Relaxed structures from a DFT study of the reaction Hf* + 2 Ga(CH3)3(g) → [2 Ga in Hf's place, with 2 CH3 adsorbed]* + Hf(CH3)4(g) at a top Hf atom (originally bonded to 5 O) on bare amorphous HfO2

They can include metastable forms and reference structures, such as a clean host or a free molecule. Learned potentials proposed many of the starting structures, and made any amorphous part.

A slab (C2Ga2H12Hf27O59), relaxed in r2SCAN+rVV10 with the first 49 atoms held:
102
Lattice="11.0452 0 0 -0.3012 10.8186 0 0 0 30" pbc="T T F"
H 3.936 6.808 6
O 4.147 7.473 6.655
H 0.503 1.544 7.021
H 2.618 3.776 7.005
O 1.034 0.885 7.479
O 1.971 3.436 7.627
H 6.892 8.544 7.691
O 1.544 9.102 7.87
O 9.528 8.735 8.066
Hf 3.057 7.979 8.209
H 4.377 10.627 8.22
O 2.018 6.307 8.3
O 4.565 9.685 8.312
O 6.901 8.257 8.61
Hf -0.088 9.996 8.559
O 10.165 4.413 8.75
Hf 2.333 1.742 8.914
O 4.261 1.958 8.916
Hf 1.026 4.792 8.981
H 6.879 6.044 8.958
O 9.872 0.572 9.287
O 6.962 5.309 9.578
O 7.571 2.533 9.751
Hf 8.725 8.243 9.782
O 1.72 0.124 9.932
Hf 5.617 9.168 10.042
O 1.548 3.061 10.13
Hf 8.717 4.309 10.109
O 3.958 7.954 10.117
Hf 5.618 2.347 10.356
O 9.403 6.454 10.389
O 10.53 9.066 10.431
O 5.564 0.263 10.567
Hf 8.797 1.012 10.78
O 7.66 9.826 10.836
O 0.983 5.385 10.872
O 5.046 4.194 10.951
O 6.887 7.56 10.973
O 9.74 2.813 11.216
Hf 6.206 5.764 11.69
O 1.466 8.172 11.661
Hf 0.733 10.249 11.7
Hf -0.152 6.857 11.828
Hf 0.517 3.438 11.92
O 7.726 4.499 11.956
O 4.279 2.079 12.061
O 6.846 1.814 12.203
Hf 3.387 7.977 12.179
O 5.192 9.052 12.168
O 9.947 0.178 12.263
O 4.172 6.14 12.321
O 1.029 1.472 12.423
O 2.827 10.17 12.52
Hf 5.209 0.313 12.625
O 10.396 5.131 12.707
Hf 4.006 3.953 12.774
Hf 7.427 8.704 12.751
O 9.471 8.078 12.891
O 2.042 4.058 13.1
O 6.795 6.884 13.409
O 6.732 10.442 13.53
Hf 7.475 3.15 13.645
O 5.766 4.43 13.634
O 0.491 9.93 13.715
Hf 10.683 1.052 14.001
O 10.95 3.11 14.059
O 0.6 6.896 14.211
O 3.053 8.115 14.28
O 8.712 1.654 14.395
O 4.552 0.121 14.498
O 3.798 2.723 14.629
Hf 2.416 9.985 14.646
O 8.429 4.735 14.712
Hf 10.453 5.204 14.735
Hf 10.307 8.585 14.88
Hf 1.863 3.256 14.979
O 7.915 8.667 14.951
O 3.327 5.115 15.061
O 6.311 2.563 15.204
Hf 7.576 6.534 15.211
Hf 7.605 10.766 15.272
O 1.287 1.274 15.383
Ga 2.296 6.684 15.351
O 9.632 10.478 15.439
Hf 5.043 4.23 15.738
O 9.564 6.827 15.744
O 0.823 4.609 15.975
O 0.899 9.238 16.025
Hf 4.885 1.237 16.186
O 6.187 5.783 16.308
O 3.244 0.022 16.6
O 6.547 0.221 16.632
Ga 1.4 0.071 16.962
O 4.515 2.962 17.145
C 2.303 7.015 17.269
H 2.851 7.928 17.503
H 1.287 7.108 17.646
H 2.781 6.162 17.753
H 10.473 0.715 18.379
C 0.492 0.587 18.576
H 0.898 1.526 18.95
H 0.318 10.639 19.34

A slab (C2Ga2H12Hf27O59), relaxed in r2SCAN+rVV10 with the first 49 atoms held:
102
Lattice="11.0452 0 0 -0.3012 10.8186 0 0 0 30" pbc="T T F"
H 3.936 6.808 6
O 4.147 7.473 6.655
H 0.503 1.544 7.021
H 2.618 3.776 7.005
O 1.034 0.885 7.479
O 1.971 3.436 7.627
H 6.892 8.544 7.691
O 1.544 9.102 7.87
O 9.528 8.735 8.066
Hf 3.057 7.979 8.209
H 4.377 10.627 8.22
O 2.018 6.307 8.3
O 4.565 9.685 8.312
O 6.901 8.257 8.61
Hf -0.088 9.996 8.559
O 10.165 4.413 8.75
Hf 2.333 1.742 8.914
O 4.261 1.958 8.916
Hf 1.026 4.792 8.981
H 6.879 6.044 8.958
O 9.872 0.572 9.287
O 6.962 5.309 9.578
O 7.571 2.533 9.751
Hf 8.725 8.243 9.782
O 1.72 0.124 9.932
Hf 5.617 9.168 10.042
O 1.548 3.061 10.13
Hf 8.717 4.309 10.109
O 3.958 7.954 10.117
Hf 5.618 2.347 10.356
O 9.403 6.454 10.389
O 10.53 9.066 10.431
O 5.564 0.263 10.567
Hf 8.797 1.012 10.78
O 7.66 9.826 10.836
O 0.983 5.385 10.872
O 5.046 4.194 10.951
O 6.887 7.56 10.973
O 9.74 2.813 11.216
Hf 6.206 5.764 11.69
O 1.466 8.172 11.661
Hf 0.733 10.249 11.7
Hf -0.152 6.857 11.828
Hf 0.517 3.438 11.92
O 7.726 4.499 11.956
O 4.279 2.079 12.061
O 6.846 1.814 12.203
Hf 3.387 7.977 12.179
O 5.192 9.052 12.168
O 9.99 0.217 12.251
O 4.196 6.132 12.333
O 1.056 1.508 12.461
O 2.83 10.117 12.543
Hf 5.202 0.315 12.636
O 10.342 5.069 12.628
Hf 7.393 8.704 12.748
Hf 4.029 3.951 12.783
O 9.38 8.158 12.796
O 2.065 4.077 13.108
O 6.775 6.869 13.426
O 6.733 10.47 13.522
Hf 7.513 3.139 13.604
O 5.797 4.372 13.653
O 0.502 9.974 13.73
O 0.344 6.993 13.934
Hf 10.723 1.087 14.029
O -0.047 3.176 14.149
O 2.961 7.953 14.303
O 8.762 1.686 14.369
O 4.246 10.815 14.503
O 3.796 2.65 14.627
Hf 10.461 5.272 14.626
O 8.444 4.748 14.689
Hf 2.402 9.846 14.663
Hf 10.232 8.588 14.806
O 7.91 8.681 14.944
Hf 1.923 3.308 14.996
O 3.496 5.028 15.095
O 6.35 2.418 15.16
Hf 7.572 6.522 15.219
Hf 7.601 10.81 15.255
O 9.619 10.505 15.421
O 1.243 1.363 15.493
Ga 2.494 6.514 15.582
O 9.558 6.835 15.728
Hf 5.173 4.093 15.754
O 1.057 4.984 15.778
O 0.847 9.177 16.007
Hf 4.866 1.112 16.185
O 6.239 5.693 16.34
O 6.534 0.13 16.642
O 2.905 10.748 16.586
Ga 1.35 0.029 16.939
O 4.574 2.847 17.151
C 2.65 7.163 17.405
H 3.172 8.118 17.446
H 1.658 7.283 17.836
H 3.207 6.419 17.98
H 10.477 0.66 18.437
C 0.487 0.447 18.608
H 0.953 1.32 19.066
H 0.267 10.425 19.295

A slab (C2Ga2H12Hf27O59), relaxed in r2SCAN+rVV10 with the first 49 atoms held:
102
Lattice="11.0452 0 0 -0.3012 10.8186 0 0 0 30" pbc="T T F"
H 3.936 6.808 6
O 4.147 7.473 6.655
H 0.503 1.544 7.021
H 2.618 3.776 7.005
O 1.034 0.885 7.479
O 1.971 3.436 7.627
H 6.892 8.544 7.691
O 1.544 9.102 7.87
O 9.528 8.735 8.066
Hf 3.057 7.979 8.209
H 4.377 10.627 8.22
O 2.018 6.307 8.3
O 4.565 9.685 8.312
O 6.901 8.257 8.61
Hf -0.088 9.996 8.559
O 10.165 4.413 8.75
Hf 2.333 1.742 8.914
O 4.261 1.958 8.916
Hf 1.026 4.792 8.981
H 6.879 6.044 8.958
O 9.872 0.572 9.287
O 6.962 5.309 9.578
O 7.571 2.533 9.751
Hf 8.725 8.243 9.782
O 1.72 0.124 9.932
Hf 5.617 9.168 10.042
O 1.548 3.061 10.13
Hf 8.717 4.309 10.109
O 3.958 7.954 10.117
Hf 5.618 2.347 10.356
O 9.403 6.454 10.389
O 10.53 9.066 10.431
O 5.564 0.263 10.567
Hf 8.797 1.012 10.78
O 7.66 9.826 10.836
O 0.983 5.385 10.872
O 5.046 4.194 10.951
O 6.887 7.56 10.973
O 9.74 2.813 11.216
Hf 6.206 5.764 11.69
O 1.466 8.172 11.661
Hf 0.733 10.249 11.7
Hf -0.152 6.857 11.828
Hf 0.517 3.438 11.92
O 7.726 4.499 11.956
O 4.279 2.079 12.061
O 6.846 1.814 12.203
Hf 3.387 7.977 12.179
O 5.192 9.052 12.168
O 9.993 0.219 12.25
O 4.198 6.131 12.335
O 1.057 1.51 12.464
O 2.829 10.114 12.546
Hf 5.201 0.315 12.638
O 10.342 5.067 12.628
Hf 7.391 8.704 12.748
Hf 4.033 3.95 12.786
O 9.375 8.163 12.79
O 2.069 4.073 13.106
O 6.775 6.867 13.427
O 6.734 10.473 13.52
Hf 7.518 3.138 13.6
O 5.803 4.364 13.655
O 0.503 9.976 13.732
O 0.331 7 13.923
Hf 10.726 1.09 14.03
O -0.041 3.182 14.157
O 2.955 7.942 14.307
O 8.767 1.689 14.367
O 4.248 10.797 14.505
O 3.798 2.632 14.629
Hf 10.467 5.278 14.624
O 8.449 4.747 14.687
Hf 2.401 9.836 14.666
Hf 10.227 8.589 14.804
O 7.909 8.682 14.943
Hf 1.932 3.311 14.995
O 3.512 5.007 15.079
O 6.357 2.404 15.157
Hf 7.574 6.518 15.218
Hf 7.6 10.815 15.254
O 9.618 10.508 15.422
O 1.239 1.37 15.5
Ga 2.532 6.5 15.597
O 9.558 6.835 15.727
Hf 5.185 4.077 15.754
O 1.08 5.01 15.767
O 0.841 9.173 16.01
Hf 4.862 1.099 16.185
O 6.244 5.683 16.34
O 6.533 0.123 16.644
O 2.898 10.742 16.584
Ga 1.34 0.033 16.934
O 4.579 2.835 17.151
C 2.872 7.111 17.409
H 3.954 7.096 17.562
H 2.496 8.113 17.589
H 2.406 6.415 18.107
H 10.48 0.686 18.441
C 0.484 0.443 18.609
H 0.971 1.294 19.085
H 0.24 10.405 19.28

A slab (C2Ga2H12Hf27O59), relaxed in r2SCAN+rVV10 with the first 49 atoms held:
102
Lattice="11.0452 0 0 -0.3012 10.8186 0 0 0 30" pbc="T T F"
H 3.936 6.808 6
O 4.147 7.473 6.655
H 0.503 1.544 7.021
H 2.618 3.776 7.005
O 1.034 0.885 7.479
O 1.971 3.436 7.627
H 6.892 8.544 7.691
O 1.544 9.102 7.87
O 9.528 8.735 8.066
Hf 3.057 7.979 8.209
H 4.377 10.627 8.22
O 2.018 6.307 8.3
O 4.565 9.685 8.312
O 6.901 8.257 8.61
Hf -0.088 9.996 8.559
O 10.165 4.413 8.75
Hf 2.333 1.742 8.914
O 4.261 1.958 8.916
Hf 1.026 4.792 8.981
H 6.879 6.044 8.958
O 9.872 0.572 9.287
O 6.962 5.309 9.578
O 7.571 2.533 9.751
Hf 8.725 8.243 9.782
O 1.72 0.124 9.932
Hf 5.617 9.168 10.042
O 1.548 3.061 10.13
Hf 8.717 4.309 10.109
O 3.958 7.954 10.117
Hf 5.618 2.347 10.356
O 9.403 6.454 10.389
O 10.53 9.066 10.431
O 5.564 0.263 10.567
Hf 8.797 1.012 10.78
O 7.66 9.826 10.836
O 0.983 5.385 10.872
O 5.046 4.194 10.951
O 6.887 7.56 10.973
O 9.74 2.813 11.216
Hf 6.206 5.764 11.69
O 1.466 8.172 11.661
Hf 0.733 10.249 11.7
Hf -0.152 6.857 11.828
Hf 0.517 3.438 11.92
O 7.726 4.499 11.956
O 4.279 2.079 12.061
O 6.846 1.814 12.203
Hf 3.387 7.977 12.179
O 5.192 9.052 12.168
O 9.922 0.154 12.295
O 4.134 6.134 12.32
O 0.99 1.454 12.358
O 2.827 10.228 12.519
Hf 5.179 0.303 12.622
O 10.342 5.089 12.647
Hf 3.965 3.964 12.722
Hf 7.393 8.717 12.756
O 9.455 8.069 12.897
O 1.998 4.138 13.155
O 6.771 6.898 13.408
O 5.711 4.473 13.631
O 6.669 10.421 13.607
Hf 7.4 3.131 13.687
O 0.487 9.878 13.752
Hf 10.707 1.01 14.006
O 10.922 3.072 14.047
O 0.561 6.827 14.035
O 3.151 8.249 14.22
O 8.698 1.624 14.441
O 4.446 0.427 14.476
O 3.745 3.031 14.595
O 8.395 4.699 14.701
Hf 10.407 5.138 14.676
Hf 2.37 10.198 14.693
Hf 10.281 8.519 14.82
O 7.938 8.642 14.948
Hf 1.795 3.235 15.005
O 1.5 1.219 15.092
Ga 2.165 6.974 15.144
O 6.23 2.604 15.244
Hf 7.564 6.507 15.195
Hf 7.654 10.736 15.305
O 3.205 5.488 15.467
O 9.7 10.406 15.453
O 9.569 6.777 15.688
Hf 4.898 4.337 15.788
O 1.2 8.531 15.928
O 0.696 4.554 15.99
Hf 4.931 1.229 16.263
O 6.199 5.786 16.324
O 3.104 10.585 16.611
O 6.601 0.237 16.663
O 4.424 2.963 17.133
H 4.013 7.681 17.354
Ga 2.053 9.299 17.65
H 0.432 0.105 17.818
C 3.267 7.847 18.137
H 2.731 6.91 18.308
C 0.606 10.252 18.535
H -0.148 9.563 18.92
H 3.813 8.085 19.053
H 1.277 0.029 19.371

A slab (C2Ga2H12Hf27O59), relaxed in r2SCAN+rVV10 with the first 49 atoms held:
102
Lattice="11.0452 0 0 -0.3012 10.8186 0 0 0 30" pbc="T T F"
H 3.936 6.808 6
O 4.147 7.473 6.655
H 0.503 1.544 7.021
H 2.618 3.776 7.005
O 1.034 0.885 7.479
O 1.971 3.436 7.627
H 6.892 8.544 7.691
O 1.544 9.102 7.87
O 9.528 8.735 8.066
Hf 3.057 7.979 8.209
H 4.377 10.627 8.22
O 2.018 6.307 8.3
O 4.565 9.685 8.312
O 6.901 8.257 8.61
Hf -0.088 9.996 8.559
O 10.165 4.413 8.75
Hf 2.333 1.742 8.914
O 4.261 1.958 8.916
Hf 1.026 4.792 8.981
H 6.879 6.044 8.958
O 9.872 0.572 9.287
O 6.962 5.309 9.578
O 7.571 2.533 9.751
Hf 8.725 8.243 9.782
O 1.72 0.124 9.932
Hf 5.617 9.168 10.042
O 1.548 3.061 10.13
Hf 8.717 4.309 10.109
O 3.958 7.954 10.117
Hf 5.618 2.347 10.356
O 9.403 6.454 10.389
O 10.53 9.066 10.431
O 5.564 0.263 10.567
Hf 8.797 1.012 10.78
O 7.66 9.826 10.836
O 0.983 5.385 10.872
O 5.046 4.194 10.951
O 6.887 7.56 10.973
O 9.74 2.813 11.216
Hf 6.206 5.764 11.69
O 1.466 8.172 11.661
Hf 0.733 10.249 11.7
Hf -0.152 6.857 11.828
Hf 0.517 3.438 11.92
O 7.726 4.499 11.956
O 4.279 2.079 12.061
O 6.846 1.814 12.203
Hf 3.387 7.977 12.179
O 5.192 9.052 12.168
O 9.911 0.167 12.29
O 4.174 6.144 12.323
O 0.987 1.454 12.352
O 2.812 10.21 12.519
Hf 5.195 0.312 12.626
O 10.409 5.126 12.717
Hf 7.418 8.713 12.748
Hf 4.018 3.959 12.778
O 9.464 8.054 12.896
O 2.054 4.035 13.099
O 6.791 6.895 13.409
Hf 7.488 3.144 13.645
O 5.788 4.439 13.639
O 6.706 10.433 13.564
O 0.455 9.879 13.704
Hf 10.72 1.03 14.001
O -0.082 3.087 14.062
O 0.609 6.875 14.219
O 3.029 8.19 14.256
O 8.727 1.65 14.412
O 4.507 0.214 14.504
O 3.849 2.781 14.617
Hf 2.34 10.144 14.643
O 8.451 4.722 14.709
Hf 10.485 5.179 14.751
Hf 10.278 8.56 14.856
O 7.955 8.66 14.944
Hf 1.891 3.213 14.964
O 3.356 5.168 15.044
O 1.506 1.198 15.104
O 6.33 2.574 15.228
Hf 7.595 6.515 15.195
Ga 2.339 6.756 15.296
Hf 7.643 10.769 15.274
O 9.664 10.463 15.452
Hf 5.043 4.256 15.732
O 9.576 6.806 15.755
O 0.826 4.536 15.996
O 0.945 9.124 16.024
Hf 4.939 1.256 16.19
O 6.21 5.794 16.313
O 6.588 0.239 16.644
O 3.054 10.69 16.689
O 4.51 2.967 17.14
C 2.371 6.976 17.247
H 2.997 7.839 17.512
Ga 1.579 10.001 17.483
H 2.817 6.092 17.705
H 1.366 7.095 17.65
H 0.365 0.116 19.235
C 0.852 10.182 19.247
H 0.427 9.232 19.567
H 1.627 10.492 19.945
